Relaxed crystal structures

Lu3Al5O12 (Ia-3d), relaxed in r2SCAN0:
{"group": "Ia-3d", "cell": {"a": 11.845}, "sites": [["Lu", "24c", 0.125, 0, 0.25], ["Al", "16a", 0, 0, 0], ["Al", "24d", 0.375, 0, 0.25], ["O", "96h", 0.0299, 0.0518, 0.6494]]}

Lu4Al2O9 (P21/c), relaxed in r2SCAN0:
{"group": "P2_1/c", "cell": {"a": 7.177, "b": 10.245, "c": 10.994, "beta": 108.09}, "sites": [["Lu", "4e", 0.022, 0.1004, 0.3041], ["Lu", "4e", 0.1604, 0.6209, 0.5819], ["Lu", "4e", 0.3423, 0.1285, 0.9413], ["Lu", "4e", 0.4775, 0.6143, 0.216], ["Al", "4e", 0.2152, 0.1741, 0.6272], ["Al", "4e", 0.3451, 0.6714, 0.8887], ["O", "4e", 0.072, 0.2338, 0.4811], ["O", "4e", 0.0778, 0.5076, 0.3926], ["O", "4e", 0.2062, 0.7458, 0.2528], ["O", "4e", 0.2107, 0.0088, 0.6505], ["O", "4e", 0.2307, 0.2452, 0.2701], ["O", "4e", 0.3085, 0.5083, 0.8471], ["O", "4e", 0.3641, 0.7326, 0.0396], ["O", "4e", 0.4338, 0.2381, 0.6161], ["O", "4e", 0.4368, 0.5069, 0.6098]]}

Sr3Al3NbSi2O14 (P321), relaxed in r2SCAN0:
{"group": "P321", "cell": {"a": 8.187, "c": 4.983}, "sites": [["Sr", "3e", 0.4265, 0, 0], ["Al", "3f", 0.7426, 0, 0.5], ["Nb", "1a", 0, 0, 0], ["Si", "2d", "1/3", "2/3", 0.4712], ["O", "2d", "1/3", "2/3", 0.7897], ["O", "6g", 0.1025, 0.2223, 0.7636], ["O", "6g", 0.1651, 0.6941, 0.3428]]}

Sr12Al14O33 (I-4), relaxed in r2SCAN0:
{"group": "I-4", "cell": {"a": 12.284, "c": 12.205}, "sites": [["Sr", "4e", 0, 0, 0.3148], ["Sr", "4f", 0, 0.5, 0.5198], ["Sr", "8g", 0.1054, 0.2429, 0.1178], ["Sr", "8g", 0.1391, 0.7597, 0.6214], ["Al", "2a", 0, 0, 0], ["Al", "2c", 0, 0.5, 0.25], ["Al", "8g", 0.0128, 0.7661, 0.8554], ["Al", "8g", 0.0186, 0.7299, 0.389], ["Al", "8g", 0.1269, 0.2514, 0.6236], ["O", "2b", 0, 0, 0.5], ["O", "8g", 0.0368, 0.2049, 0.7234], ["O", "8g", 0.0415, 0.2975, 0.5182], ["O", "8g", 0.041, 0.8904, 0.9192], ["O", "8g", 0.0508, 0.5982, 0.3399], ["O", "8g", 0.0699, 0.318, 0.9315], ["O", "8g", 0.0631, 0.1958, 0.3037], ["O", "8g", 0.1439, 0.7114, 0.8289], ["O", "8g", 0.1509, 0.7806, 0.4166]]}

Sr12Al14O33 (P1), relaxed in r2SCAN0:
{"group": "P1", "cell": {"a": 10.61, "b": 10.665, "c": 10.662, "alpha": 109.71, "beta": 109.17, "gamma": 109.69}, "sites": [["Sr", "1a", 0.297, 0.302, 0.995], ["Sr", "1a", 0.6908, 0.6855, 0.0037], ["Sr", "1a", 0.012, 0.5213, 0.4861], ["Sr", "1a", 0.4992, 0.9941, 0.5006], ["Sr", "1a", 0.3989, 0.2475, 0.35], ["Sr", "1a", 0.8927, 0.0305, 0.6456], ["Sr", "1a", 0.7842, 0.1448, 0.1416], ["Sr", "1a", 1.0012, 0.6478, 0.8586], ["Sr", "1a", 0.3909, 0.7849, 0.8857], ["Sr", "1a", 0.9027, 0.5012, 0.1065], ["Sr", "1a", 0.2557, 0.1471, 0.6101], ["Sr", "1a", 0.5375, 0.6366, 0.3779], ["Al", "1a", 0.021, 0.0197, -0.0017], ["Al", "1a", 0.772, 0.2623, 0.5021], ["Al", "1a", 0.645, 0.8855, 0.7817], ["Al", "1a", 0.1116, 0.864, 0.2135], ["Al", "1a", 0.146, 0.9262, 0.7481], ["Al", "1a", 0.1806, 0.3939, 0.2497], ["Al", "1a", 0.1415, 0.4256, 0.7478], ["Al", "1a", 0.6407, 0.4295, 0.1794], ["Al", "1a", 0.6116, 0.3556, 0.7121], ["Al", "1a", 0.6457, 0.8976, 0.2877], ["Al", "1a", 0.8978, 0.7725, 0.372], ["Al", "1a", 0.3925, 0.5154, 0.6213], ["Al", "1a", 0.2711, 0.645, 0.1234], ["Al", "1a", 0.5212, 0.1402, 0.8689], ["O", "1a", 0.5613, 0.4952, 0.0607], ["O", "1a", 0.9518, 0.7859, 0.2369], ["O", "1a", 0.5406, 0.7044, 0.7629], ["O", "1a", 0.2524, 0.4974, 0.166], ["O", "1a", 0.331, 0.0839, 0.8293], ["O", "1a", 0.8345, 0.5803, 0.3225], ["O", "1a", 0.2405, 0.4971, 0.6601], ["O", "1a", 0.4605, 0.7917, 0.2604], ["O", "1a", 0.5321, 0.1946, 0.7336], ["O", "1a", 0.8326, 0.9829, 0.936], ["O", "1a", 0.0514, 0.8949, 0.0591], ["O", "1a", 0.0634, 1.0024, 0.8489], ["O", "1a", 0.1543, 0.211, 0.1464], ["O", "1a", 0.9574, 0.4027, 0.662], ["O", "1a", 0.7757, 0.2909, 0.3564], ["O", "1a", 0.6327, 0.2775, 0.5518], ["O", "1a", 0.725, 0.0723, 0.4566], ["O", "1a", 0.2731, 0.0212, 0.38], ["O", "1a", 0.6377, 0.8765, 0.6146], ["O", "1a", 1.0214, 0.398, 0.2512], ["O", "1a", 0.1412, 0.7627, 0.7453], ["O", "1a", 0.5141, 0.3847, 0.2475], ["O", "1a", 0.137, 0.2609, 0.7411], ["O", "1a", 0.6364, 0.8941, 0.123], ["O", "1a", 0.7756, 0.514, 0.8739], ["O", "1a", 0.5554, 0.9864, 0.8471], ["O", "1a", 0.1393, 0.7047, 0.1388], ["O", "1a", 0.046, 0.9006, 0.5634], ["O", "1a", 0.3418, 0.4758, 0.433], ["O", "1a", 0.2308, 0.5869, 0.9341], ["O", "1a", 0.6614, 0.2856, 0.0564], ["O", "1a", 0.4549, 0.3866, 0.6408], ["O", "1a", 0.7552, 0.8214, 0.3642]]}

K2Al2Sb2O7 (P-3m1), relaxed in r2SCAN0:
{"group": "P-3m1", "cell": {"a": 5.623, "c": 8.01}, "sites": [["K", "2d", "1/3", "2/3", 0.4089], ["Al", "2c", 0, 0, 0.2127], ["Sb", "2d", "1/3", "2/3", 0.8443], ["O", "1a", 0, 0, 0], ["O", "6i", 0.1689, 0.8311, 0.7102]]}
